Relaxed structures from a DFT study of interstitial O in a stack of orthorhombic Hf0.5Zr0.5O2 between TiN(111) electrodes with 5.6 more O per nm²

They can include metastable forms and reference structures, such as a clean host or a free molecule. Learned potentials proposed many of the starting structures, and made any amorphous part.

A periodic cell (Hf36N60O163Ti80Zr36), relaxed in r2SCAN:
375
Lattice="15.1531 0 0 0 10.5307 0 -0.4786 1.3889 25.1728" pbc="T T T"
Ti 1.73 2.497 0.025
Ti 7.706 2.518 0.013
Ti 4.68 2.566 0.016
Ti 9.194 5.089 0.03
Ti 12.301 5.242 0.015
Ti 1.707 7.778 0.039
Ti 4.662 7.84 0.01
Ti 7.741 7.798 0.003
Ti 10.741 7.814 0.02
Ti 9.2 10.344 0.036
Ti 3.181 10.366 0.045
Ti 3.216 5.122 0.068
N 13.784 0.837 1.05
N 12.26 3.454 0.998
N 1.675 0.771 1.127
N 4.695 0.786 1.118
N 7.707 0.776 1.126
N 10.727 0.771 1.095
N 0.193 3.437 1.072
N 6.202 3.432 1.113
N 1.659 6.03 1.113
N 7.71 6.042 1.119
N 10.756 6.016 1.07
N 4.7 6.07 1.139
N 13.791 6.086 1.115
N 0.143 8.702 1.069
N 6.209 8.693 1.106
N 12.282 8.719 1.078
N 3.198 3.399 1.166
N 9.199 3.374 1.159
N 9.229 8.639 1.154
N 3.185 8.662 1.169
Ti 12.287 1.691 2.249
Ti 13.8 4.315 2.243
Ti 0.13 1.665 2.274
Ti 3.171 1.662 2.303
Ti 6.206 1.673 2.305
Ti 9.235 1.651 2.298
Ti 1.672 4.295 2.292
Ti 4.709 4.288 2.33
Ti 7.7 4.28 2.32
Ti 10.736 4.276 2.27
Ti 0.127 6.94 2.292
Ti 3.2 6.94 2.321
Ti 6.207 6.937 2.303
Ti 9.239 6.924 2.299
Ti 12.284 6.95 2.292
Ti 4.696 9.549 2.319
Ti 7.716 9.548 2.319
Ti 1.675 9.565 2.293
Ti 10.743 9.557 2.281
Ti 13.786 9.6 2.259
N 1.656 2.55 3.533
N 10.757 2.543 3.525
N 13.786 2.562 3.503
N 0.143 5.188 3.523
N 9.232 5.159 3.547
N 12.274 5.186 3.509
N 1.652 7.814 3.535
N 10.762 7.807 3.536
N 13.787 7.827 3.518
N 0.142 10.455 3.523
N 12.274 10.462 3.505
N 4.698 2.531 3.564
N 7.72 2.523 3.568
N 3.18 5.179 3.554
N 6.205 5.16 3.567
N 4.702 7.804 3.571
N 7.724 7.79 3.567
N 3.182 10.443 3.553
N 6.206 10.423 3.561
N 9.229 10.425 3.552
Ti 12.282 3.442 4.749
Ti 1.65 0.807 4.779
Ti 4.703 0.781 4.806
Ti 7.705 0.757 4.815
Ti 10.75 0.793 4.775
Ti 13.786 0.796 4.765
Ti 0.136 3.437 4.763
Ti 3.177 3.425 4.798
Ti 6.219 3.383 4.835
Ti 9.243 3.422 4.792
Ti 4.701 6.049 4.805
Ti 7.707 6.024 4.814
Ti 1.652 6.071 4.784
Ti 10.747 6.051 4.78
Ti 13.791 6.056 4.781
Ti 6.221 8.649 4.833
Ti 0.136 8.701 4.773
Ti 3.171 8.69 4.8
Ti 9.243 8.681 4.791
Ti 12.289 8.707 4.756
N 3.173 1.694 5.946
N 12.276 1.698 5.94
N 1.652 4.324 5.945
N 10.756 4.328 5.931
N 12.278 6.961 5.947
N 10.76 9.596 5.925
N 6.2 1.619 6.029
N 9.252 1.648 5.972
N 0.146 1.679 5.968
N 7.731 4.246 6.032
N 4.681 4.279 5.99
N 13.775 4.317 5.963
N 0.152 6.945 5.975
N 6.202 6.883 6.026
N 9.257 6.912 5.973
N 3.177 6.962 5.959
N 4.679 9.546 5.988
N 7.733 9.512 6.033
N 1.655 9.592 5.953
N 13.777 9.587 5.96
Ti 1.693 2.582 7.039
Ti 10.78 2.602 7.027
Ti 13.784 2.579 7.047
Ti 3.149 5.225 7.044
Ti 12.22 5.202 7.027
Ti 10.785 7.875 7.031
Ti 3.152 10.499 7.049
Ti 12.225 10.47 7.024
Ti 4.659 2.538 7.09
Ti 7.74 2.451 7.099
Ti 6.196 5.109 7.098
Ti 0.154 5.186 7.061
Ti 9.261 5.179 7.084
Ti 7.744 7.714 7.1
Ti 1.694 7.845 7.051
Ti 4.674 7.814 7.092
Ti 13.787 7.844 7.053
Ti 6.192 10.37 7.102
Ti 9.271 10.438 7.08
Ti 0.151 10.454 7.056
O 1.624 0.866 8.316
O 10.759 0.862 8.262
O 3.167 3.494 8.28
O 12.3 3.489 8.326
O 1.637 6.115 8.345
O 10.756 6.149 8.273
O 3.175 8.778 8.296
O 12.312 8.77 8.309
O 4.565 0.625 8.528
O 7.555 0.639 8.53
O 13.977 0.809 8.53
O 6.369 3.252 8.521
O 9.367 3.264 8.519
O -0.027 3.437 8.519
O 4.562 5.898 8.526
O 7.562 5.88 8.505
O 13.978 6.071 8.527
O 6.381 8.525 8.514
O 9.374 8.53 8.501
O -0.038 8.705 8.545
Hf 0.477 1.774 9.776
Hf 13.464 4.417 9.773
Hf 0.474 7.043 9.792
Hf 8.039 9.458 9.842
Hf 13.476 9.67 9.777
Hf 5.902 1.565 9.861
Hf 8.041 4.19 9.864
Hf 5.87 6.82 9.874
Hf 10.622 1.949 9.989
Hf 3.302 4.584 10.011
Hf 10.598 7.195 10.018
Hf 3.348 9.823 10.04
O 1.839 3.182 10.642
O 12.085 5.788 10.609
O 1.85 8.419 10.642
O 12.097 11.077 10.622
O 9.265 5.731 10.704
O 4.687 8.383 10.733
O 9.314 11.069 10.741
O 1.922 0.633 10.846
O 4.609 3.163 10.756
O 12.034 8.518 10.823
O 12.024 3.254 10.852
O 6.671 5.207 10.907
O 1.905 5.891 10.886
O 7.271 7.813 10.892
O 7.206 2.607 10.955
O 6.726 10.477 10.956
O 14.512 3.18 11.129
O 14.592 11.064 11.14
O 4.499 0.735 11.211
O 9.483 3.288 11.247
O 14.567 5.82 11.152
O 14.519 8.448 11.173
O 9.458 8.637 11.18
O 4.434 5.937 11.27
Zr 13.045 1.906 12.14
Zr 3.076 2.116 12.079
Zr 10.86 4.687 12.081
Zr 3.077 7.327 12.124
Zr 10.857 10.009 12.053
Zr 0.893 4.542 12.174
Zr 13.046 7.197 12.165
Zr 0.918 9.835 12.188
O 10.655 6.802 12.262
O 3.268 9.443 12.284
Zr 8.447 1.683 12.407
Zr 5.489 4.308 12.407
Zr 8.452 6.993 12.387
Zr 5.459 9.665 12.439
O 1.653 3.08 13.448
O 11.823 3.187 13.398
O 12.394 5.625 13.366
O 2.135 5.834 13.441
O 7.093 5.76 13.422
O 1.555 8.288 13.45
O 6.845 8.393 13.401
O 11.885 8.536 13.412
O 7.009 11.025 13.444
O 12.291 10.977 13.416
O 6.876 3.116 13.472
O 2.052 11.161 13.47
O 4.316 2.63 13.685
O 9.591 10.528 13.654
O 9.668 5.186 13.764
O 4.273 7.834 13.805
O 14.193 2.437 13.872
O -0.2 5.055 13.926
O 14.151 7.668 13.921
O -0.255 10.339 13.867
O 9.215 2.561 14.076
O 4.738 5.188 14.096
O 9.178 7.851 14.103
O 4.722 10.479 14.177
Hf 10.906 1.59 14.611
Hf 10.92 6.865 14.555
Hf 3.003 9.485 14.649
Hf 0.7 1.58 14.724
Hf 3.035 4.227 14.661
Hf 8.107 4.241 14.727
Hf 13.245 4.177 14.663
Hf 0.703 6.809 14.711
Hf 5.841 6.863 14.728
Hf 8.075 9.52 14.71
Hf 13.239 9.479 14.687
Hf 5.821 1.637 14.758
O 12.19 5.601 15.842
O 11.855 2.953 15.896
O 11.831 8.225 15.896
O 12.186 10.851 15.923
O 1.75 2.94 15.967
O 6.793 2.991 16.017
O 2.092 5.573 15.968
O 7.136 5.612 15.98
O 1.752 8.204 15.96
O 6.789 8.258 15.976
O 2.083 10.836 15.979
O 7.132 10.895 15.979
O 9.824 6.343 16.325
O 9.819 1.063 16.367
O 4.123 3.688 16.401
O 14.233 3.667 16.441
O 14.243 8.945 16.436
O 4.099 8.975 16.423
O -0.308 1.018 16.457
O 4.789 1.126 16.539
O 9.152 3.723 16.468
O -0.288 6.297 16.469
O 4.789 6.374 16.501
O 9.132 9.021 16.464
Zr 13.189 1.92 17.216
Zr 10.831 4.592 17.152
Zr 8.216 7.203 17.236
Zr 13.198 7.21 17.176
Zr 10.806 9.839 17.213
Zr 3.109 1.945 17.291
Zr 8.198 1.939 17.252
Zr 0.726 4.557 17.265
Zr 5.749 4.579 17.277
Zr 3.122 7.212 17.266
Zr 0.725 9.825 17.289
Zr 5.741 9.844 17.258
O 12.192 5.851 18.408
O 11.825 3.215 18.454
O 7.135 5.9 18.528
O 11.848 8.48 18.46
O 7.138 11.149 18.532
O 12.18 11.12 18.523
O 1.755 3.253 18.576
O 6.81 3.268 18.587
O 2.082 5.878 18.561
O 1.769 8.517 18.579
O 6.791 8.526 18.573
O 2.068 11.155 18.581
O 14.25 2.526 18.929
O 9.779 5.197 18.859
O 9.212 7.829 18.947
O 14.246 7.832 18.926
O 9.196 2.545 18.981
O 4.145 2.582 19.025
O -0.315 5.182 18.978
O 4.715 5.194 18.998
O 4.155 7.841 19.01
O -0.31 10.44 19.026
O 9.783 10.448 18.952
O 4.721 10.462 19
Hf 13.154 4.263 19.695
Hf 10.891 6.898 19.714
Hf 0.696 1.662 19.819
Hf 5.813 1.662 19.774
Hf 10.842 1.653 19.767
Hf 3.085 4.29 19.843
Hf 8.21 4.303 19.792
Hf 0.691 6.917 19.767
Hf 5.813 6.925 19.778
Hf 3.125 9.539 19.839
Hf 8.165 9.536 19.796
Hf 13.164 9.516 19.756
O 12.162 5.592 20.921
O 11.838 2.968 21.03
O 11.813 8.242 21.021
O 7.096 5.57 21.077
O 7.104 10.846 21.077
O 12.193 10.917 21.129
O 1.697 2.971 21.168
O 6.76 2.974 21.186
O 2.063 5.617 21.161
O 1.679 8.243 21.177
O 6.798 8.207 21.196
O 2.116 10.865 21.168
O 14.206 3.627 21.338
O 9.695 6.234 21.269
O 9.225 3.611 21.436
O -0.355 6.337 21.406
O 4.721 6.281 21.413
O 14.158 8.958 21.421
O 9.726 11.509 21.391
O 4.745 11.555 21.425
O 4.115 3.639 21.546
O 4.128 8.871 21.547
O 9.212 8.871 21.461
O -0.314 11.539 21.517
Zr 8.193 1.918 22.238
Zr 10.813 9.803 22.221
Zr 3.144 1.917 22.266
Zr 13.267 2.051 22.336
Zr 10.84 4.668 22.287
Zr 3.125 7.102 22.311
Zr 8.219 7.082 22.281
Zr 0.599 9.791 22.262
Zr 0.455 4.689 22.361
Zr 5.687 4.672 22.39
Zr 5.684 9.916 22.393
Zr 13.261 7.245 22.513
O 11.698 6.252 23.306
O 14.055 5.465 23.608
O 11.834 3.181 23.724
O 11.847 8.769 23.713
O -0.295 3.005 23.816
O 9.546 5.302 23.778
O 7.013 5.818 23.75
O -0.26 8.384 23.809
O 7.173 11.002 23.773
O 5.719 3.182 23.903
O 1.45 5.692 23.904
O 4.217 5.698 23.857
O 5.716 8.466 23.923
O 1.223 10.899 23.923
O 4.219 10.946 23.858
O 13.317 11.147 23.878
O 8.654 2.842 23.991
O 2.729 2.961 23.978
O 8.718 8.181 23.971
O 2.714 8.265 23.967
O 10.219 10.886 23.952
Ti 13.387 3.986 25.08
Ti -0.354 6.612 25.102
Ti 13.305 9.205 25.101
Ti -0.298 11.876 25.141
Ti 11.773 11.866 25.146
Ti 10.179 3.903 25.161
Ti 5.688 6.581 25.169
Ti 5.718 11.841 25.158

A periodic cell (Hf36N60O163Ti80Zr36), relaxed in r2SCAN:
375
Lattice="15.1531 0 0 0 10.5307 0 -0.4786 1.3889 25.1728" pbc="T T T"
Ti 1.73 2.497 0.025
Ti 7.707 2.518 0.013
Ti 4.68 2.566 0.016
Ti 9.194 5.088 0.03
Ti 12.302 5.241 0.014
Ti 1.707 7.778 0.04
Ti 4.662 7.84 0.011
Ti 7.742 7.797 0.004
Ti 10.741 7.814 0.02
Ti 9.2 10.344 0.036
Ti 3.181 10.365 0.045
Ti 3.217 5.121 0.068
N 12.26 3.454 0.998
N 1.676 0.77 1.127
N 4.695 0.786 1.118
N 7.708 0.775 1.126
N 10.727 0.77 1.096
N 13.785 0.837 1.05
N 0.193 3.437 1.072
N 6.203 3.431 1.114
N 1.659 6.03 1.114
N 7.71 6.042 1.119
N 10.756 6.015 1.07
N 4.7 6.07 1.139
N 13.791 6.086 1.116
N 0.143 8.702 1.069
N 6.21 8.693 1.106
N 12.282 8.718 1.078
N 3.198 3.399 1.166
N 9.199 3.373 1.16
N 9.23 8.639 1.154
N 3.185 8.661 1.169
Ti 12.287 1.691 2.249
Ti 13.8 4.315 2.243
Ti 0.13 1.665 2.274
Ti 3.172 1.662 2.303
Ti 6.206 1.673 2.305
Ti 9.236 1.65 2.298
Ti 1.672 4.295 2.292
Ti 4.71 4.288 2.33
Ti 7.7 4.279 2.321
Ti 10.736 4.276 2.27
Ti 0.128 6.94 2.292
Ti 3.2 6.94 2.321
Ti 6.207 6.937 2.303
Ti 9.239 6.924 2.299
Ti 12.284 6.95 2.292
Ti 4.696 9.549 2.319
Ti 7.716 9.548 2.32
Ti 1.675 9.565 2.294
Ti 10.743 9.557 2.281
Ti 13.786 9.6 2.259
N 1.657 2.549 3.533
N 10.757 2.542 3.525
N 13.786 2.561 3.504
N 0.144 5.188 3.523
N 9.233 5.158 3.547
N 12.274 5.186 3.51
N 1.653 7.814 3.535
N 10.762 7.806 3.536
N 13.787 7.827 3.519
N 0.142 10.455 3.523
N 12.274 10.462 3.506
N 4.698 2.531 3.565
N 7.721 2.523 3.569
N 3.18 5.179 3.554
N 6.206 5.16 3.567
N 4.702 7.804 3.572
N 7.724 7.789 3.567
N 3.183 10.443 3.553
N 6.206 10.423 3.562
N 9.229 10.424 3.552
Ti 12.282 3.441 4.749
Ti 1.65 0.807 4.779
Ti 4.704 0.78 4.806
Ti 7.705 0.756 4.816
Ti 10.751 0.792 4.775
Ti 13.786 0.796 4.765
Ti 0.136 3.437 4.764
Ti 3.177 3.425 4.798
Ti 6.22 3.383 4.835
Ti 9.244 3.422 4.792
Ti 4.701 6.048 4.805
Ti 7.708 6.023 4.814
Ti 1.652 6.071 4.784
Ti 10.748 6.05 4.78
Ti 13.792 6.056 4.781
Ti 6.221 8.649 4.833
Ti 0.136 8.702 4.773
Ti 3.172 8.69 4.8
Ti 9.244 8.68 4.791
Ti 12.289 8.707 4.756
N 3.173 1.694 5.947
N 12.276 1.697 5.941
N 1.652 4.324 5.945
N 10.756 4.327 5.931
N 12.278 6.96 5.947
N 10.761 9.595 5.925
N 6.201 1.619 6.029
N 9.252 1.648 5.972
N 0.146 1.678 5.969
N 7.731 4.246 6.033
N 4.68 4.279 5.99
N 13.775 4.317 5.963
N 0.152 6.945 5.975
N 6.202 6.883 6.027
N 9.257 6.912 5.973
N 3.177 6.962 5.959
N 4.679 9.546 5.988
N 7.734 9.512 6.034
N 1.655 9.592 5.953
N 13.777 9.587 5.96
Ti 1.694 2.583 7.04
Ti 10.78 2.601 7.028
Ti 13.784 2.579 7.048
Ti 3.149 5.224 7.044
Ti 12.22 5.201 7.027
Ti 10.786 7.875 7.031
Ti 3.152 10.499 7.049
Ti 12.225 10.47 7.024
Ti 4.66 2.539 7.09
Ti 7.74 2.451 7.099
Ti 6.196 5.107 7.098
Ti 0.154 5.186 7.061
Ti 9.262 5.178 7.084
Ti 7.744 7.714 7.1
Ti 1.694 7.846 7.051
Ti 4.675 7.815 7.092
Ti 13.787 7.845 7.053
Ti 6.193 10.368 7.103
Ti 9.272 10.437 7.08
Ti 0.151 10.453 7.056
O 1.624 0.865 8.316
O 10.759 0.862 8.262
O 3.168 3.494 8.28
O 12.299 3.488 8.327
O 1.637 6.115 8.345
O 10.756 6.149 8.274
O 3.175 8.778 8.296
O 12.312 8.77 8.309
O 4.565 0.624 8.529
O 7.554 0.639 8.531
O 13.977 0.808 8.53
O 6.369 3.252 8.52
O 9.368 3.264 8.519
O -0.027 3.437 8.519
O 4.562 5.898 8.526
O 7.561 5.881 8.505
O 13.978 6.071 8.527
O 6.381 8.525 8.514
O 9.374 8.531 8.502
O -0.038 8.705 8.545
Hf 0.477 1.775 9.776
Hf 13.465 4.417 9.774
Hf 0.474 7.043 9.792
Hf 8.039 9.459 9.842
Hf 13.476 9.67 9.778
Hf 5.901 1.565 9.861
Hf 8.04 4.19 9.864
Hf 5.87 6.821 9.874
Hf 10.622 1.95 9.989
Hf 3.301 4.584 10.011
Hf 10.598 7.196 10.019
Hf 3.348 9.824 10.04
O 1.838 3.183 10.641
O 12.086 5.789 10.61
O 1.849 8.42 10.643
O 12.097 11.079 10.623
O 9.265 5.732 10.704
O 4.688 8.384 10.733
O 9.314 11.07 10.742
O 1.922 0.634 10.847
O 4.609 3.163 10.756
O 12.033 8.519 10.824
O 12.023 3.255 10.852
O 6.671 5.208 10.907
O 1.905 5.892 10.886
O 7.272 7.813 10.892
O 7.206 2.607 10.955
O 6.726 10.478 10.956
O 14.512 3.18 11.13
O 14.592 11.065 11.141
O 4.499 0.735 11.212
O 9.484 3.288 11.248
O 14.568 5.82 11.152
O 14.519 8.448 11.173
O 9.458 8.638 11.18
O 4.434 5.938 11.27
Zr 13.045 1.907 12.14
Zr 3.076 2.118 12.079
Zr 10.86 4.688 12.081
Zr 3.077 7.328 12.125
Zr 10.857 10.009 12.053
Zr 0.894 4.542 12.174
Zr 13.047 7.197 12.165
Zr 0.918 9.836 12.189
O 10.655 6.803 12.262
O 3.269 9.444 12.284
Zr 8.447 1.684 12.407
Zr 5.488 4.309 12.407
Zr 8.452 6.993 12.388
Zr 5.459 9.666 12.439
O 1.652 3.08 13.448
O 11.822 3.187 13.398
O 12.394 5.626 13.365
O 2.134 5.835 13.441
O 7.093 5.761 13.422
O 1.555 8.288 13.45
O 6.846 8.394 13.401
O 11.885 8.536 13.412
O 7.009 11.026 13.444
O 12.29 10.977 13.415
O 6.876 3.116 13.472
O 2.052 11.161 13.47
O 4.316 2.63 13.686
O 9.591 10.529 13.653
O 9.668 5.186 13.764
O 4.273 7.835 13.806
O 14.192 2.437 13.872
O -0.2 5.055 13.926
O 14.151 7.668 13.921
O -0.255 10.34 13.868
O 9.215 2.562 14.077
O 4.737 5.189 14.096
O 9.178 7.851 14.103
O 4.722 10.48 14.177
Hf 10.906 1.59 14.612
Hf 10.92 6.866 14.555
Hf 3.003 9.485 14.649
Hf 0.7 1.58 14.724
Hf 3.034 4.227 14.661
Hf 8.108 4.242 14.727
Hf 13.245 4.177 14.662
Hf 0.703 6.81 14.711
Hf 5.841 6.863 14.728
Hf 8.075 9.52 14.71
Hf 13.239 9.479 14.686
Hf 5.821 1.638 14.758
O 12.19 5.601 15.842
O 11.855 2.953 15.896
O 11.831 8.225 15.896
O 12.186 10.852 15.923
O 1.75 2.941 15.967
O 6.793 2.991 16.017
O 2.092 5.573 15.968
O 7.136 5.613 15.98
O 1.752 8.204 15.96
O 6.789 8.258 15.976
O 2.083 10.836 15.979
O 7.132 10.895 15.98
O 9.824 6.343 16.325
O 9.819 1.064 16.367
O 4.123 3.689 16.401
O 14.233 3.668 16.441
O 14.243 8.946 16.436
O 4.099 8.975 16.423
O -0.308 1.018 16.457
O 4.789 1.127 16.539
O 9.151 3.723 16.468
O -0.288 6.297 16.47
O 4.789 6.374 16.501
O 9.132 9.022 16.464
Zr 13.189 1.92 17.216
Zr 10.831 4.592 17.152
Zr 8.216 7.203 17.236
Zr 13.198 7.211 17.176
Zr 10.806 9.839 17.213
Zr 3.109 1.945 17.291
Zr 8.198 1.939 17.252
Zr 0.725 4.557 17.265
Zr 5.749 4.579 17.277
Zr 3.122 7.212 17.267
Zr 0.725 9.825 17.289
Zr 5.741 9.844 17.258
O 12.192 5.851 18.408
O 11.824 3.216 18.454
O 7.135 5.901 18.528
O 11.848 8.48 18.46
O 7.138 11.149 18.532
O 12.18 11.12 18.523
O 1.755 3.253 18.576
O 6.81 3.268 18.587
O 2.082 5.878 18.561
O 1.769 8.517 18.579
O 6.791 8.526 18.573
O 2.068 11.155 18.581
O 14.25 2.526 18.929
O 9.779 5.197 18.859
O 9.212 7.829 18.947
O 14.246 7.832 18.926
O 9.196 2.545 18.981
O 4.146 2.583 19.025
O -0.315 5.182 18.979
O 4.715 5.195 18.998
O 4.155 7.841 19.011
O -0.31 10.44 19.026
O 9.784 10.448 18.952
O 4.721 10.463 19
Hf 13.154 4.263 19.695
Hf 10.891 6.898 19.714
Hf 0.696 1.662 19.819
Hf 5.813 1.663 19.774
Hf 10.842 1.653 19.767
Hf 3.085 4.29 19.843
Hf 8.21 4.304 19.792
Hf 0.691 6.917 19.768
Hf 5.813 6.925 19.778
Hf 3.125 9.539 19.839
Hf 8.165 9.536 19.795
Hf 13.164 9.516 19.756
O 12.16 5.59 20.92
O 11.839 2.967 21.031
O 11.813 8.242 21.021
O 7.096 5.57 21.076
O 7.104 10.846 21.077
O 12.193 10.917 21.129
O 1.697 2.971 21.167
O 6.76 2.974 21.186
O 2.063 5.617 21.161
O 1.679 8.243 21.178
O 6.798 8.208 21.196
O 2.116 10.865 21.168
O 14.206 3.627 21.338
O 9.695 6.234 21.27
O 9.225 3.611 21.436
O -0.356 6.337 21.406
O 4.721 6.281 21.413
O 14.158 8.959 21.42
O 9.727 11.51 21.391
O 4.745 11.555 21.425
O 4.115 3.639 21.546
O 4.128 8.871 21.547
O 9.211 8.872 21.461
O -0.314 11.539 21.517
Zr 8.193 1.918 22.238
Zr 10.813 9.803 22.221
Zr 3.144 1.918 22.265
Zr 13.268 2.051 22.336
Zr 10.84 4.668 22.287
Zr 3.125 7.102 22.311
Zr 8.219 7.084 22.281
Zr 0.599 9.791 22.262
Zr 0.455 4.689 22.361
Zr 5.688 4.672 22.39
Zr 5.684 9.916 22.394
Zr 13.262 7.246 22.515
O 11.699 6.252 23.305
O 14.055 5.466 23.609
O 11.835 3.182 23.725
O 11.848 8.769 23.713
O -0.295 3.005 23.816
O 9.547 5.301 23.778
O 7.014 5.819 23.75
O -0.26 8.384 23.809
O 7.173 11.001 23.773
O 5.72 3.183 23.903
O 1.451 5.692 23.903
O 4.217 5.698 23.857
O 5.717 8.466 23.923
O 1.223 10.899 23.923
O 4.22 10.946 23.858
O 13.317 11.147 23.879
O 8.655 2.841 23.991
O 2.729 2.961 23.978
O 8.719 8.18 23.972
O 2.714 8.264 23.967
O 10.22 10.885 23.952
Ti 13.387 3.986 25.08
Ti -0.353 6.611 25.102
Ti 13.305 9.205 25.102
Ti -0.297 11.876 25.141
Ti 11.773 11.866 25.146
Ti 10.179 3.903 25.162
Ti 5.689 6.58 25.17
Ti 5.719 11.841 25.158
